Relaxed structures: CoSi on AlGaSb2(001)

The contact is strained to fit the semiconductor's face, in one or more orientations, and the learned potential PET-MAD chose the terminations. DFT then relaxed each cell, with the semiconductor's middle held.

A periodic cell with two interfaces (Al11Co24Ga8Sb16Si22), relaxed in r2SCAN:
81
Lattice="4.3582 4.3582 0 -4.3582 4.3582 0 3.1151 -0.019 38.2851" pbc="T T T"
Sb -2.179 4.358 0
Sb 2.179 4.358 0
Al 2.179 2.179 1.544
Al 2.179 6.537 1.544
Sb 0 2.179 3.088
Sb 0 6.537 3.088
Ga 0 4.358 4.62
Ga 4.358 4.358 4.62
Sb -2.179 4.358 6.152
Sb 2.179 4.358 6.152
Al 2.197 2.18 7.69
Al 2.203 6.541 7.695
Sb 0.031 2.222 9.242
Sb 0.024 6.58 9.236
Ga 0.093 4.422 10.845
Ga 4.44 4.408 10.841
Sb -2.007 3.376 12.297
Sb 2.313 3.357 12.337
Al 0.645 5.667 13.14
Al 0.563 1.222 13.151
Si -0.189 3.388 14.727
Si 4.142 3.382 14.725
Co -2.41 4.175 14.675
Co 1.96 4.308 14.677
Al 2.083 2.05 15.407
Si 2.1 6.416 15.475
Co 4.194 5.549 15.581
Co -0.097 5.551 15.576
Co 0.753 3.405 16.87
Si 2.887 4.233 16.889
Si -1.463 4.273 16.878
Co 0.775 7.742 16.852
Si 0.76 1.264 17.71
Si 0.756 5.615 17.733
Co 2.998 2.134 17.797
Co 2.984 6.491 17.771
Si -0.065 3.442 19.117
Si 4.3 3.444 19.121
Co -2.287 4.305 19.06
Co 2.073 4.304 19.067
Si 2.122 2.078 19.936
Si 2.123 6.438 19.935
Co -0.103 5.57 19.993
Co 4.254 5.574 19.983
Co 0.807 3.398 21.264
Si -1.419 4.256 21.321
Si 2.938 4.264 21.323
Co 0.809 7.754 21.266
Si 0.761 1.266 22.132
Si 0.764 5.625 22.146
Co 2.989 2.126 22.181
Co 2.983 6.483 22.192
Si 4.303 3.442 23.517
Si -0.064 3.46 23.523
Co -2.276 4.326 23.466
Co 2.076 4.325 23.478
Si 2.157 2.098 24.336
Co -0.102 5.576 24.405
Co 4.266 5.586 24.356
Si 2.147 6.415 24.406
Co 0.869 3.431 25.641
Co 5.19 3.399 25.595
Si -1.365 4.254 25.842
Si 2.994 4.278 25.862
Si 5.252 5.486 26.384
Co 2.941 2.115 26.587
Co 3.208 6.464 26.592
Al 0.874 5.651 26.766
Al 0.955 3.034 27.986
Sb 3.478 2.134 29.048
Sb 2.818 6.524 29.053
Ga -1.255 4.367 30.591
Ga 3.134 4.353 30.572
Sb 0.936 4.339 32.133
Sb 5.294 4.339 32.133
Al 0.936 2.16 33.677
Al 0.936 6.518 33.677
Sb 3.115 2.16 35.221
Sb 3.115 6.518 35.221
Ga -1.243 4.339 36.753
Ga 3.115 4.339 36.753
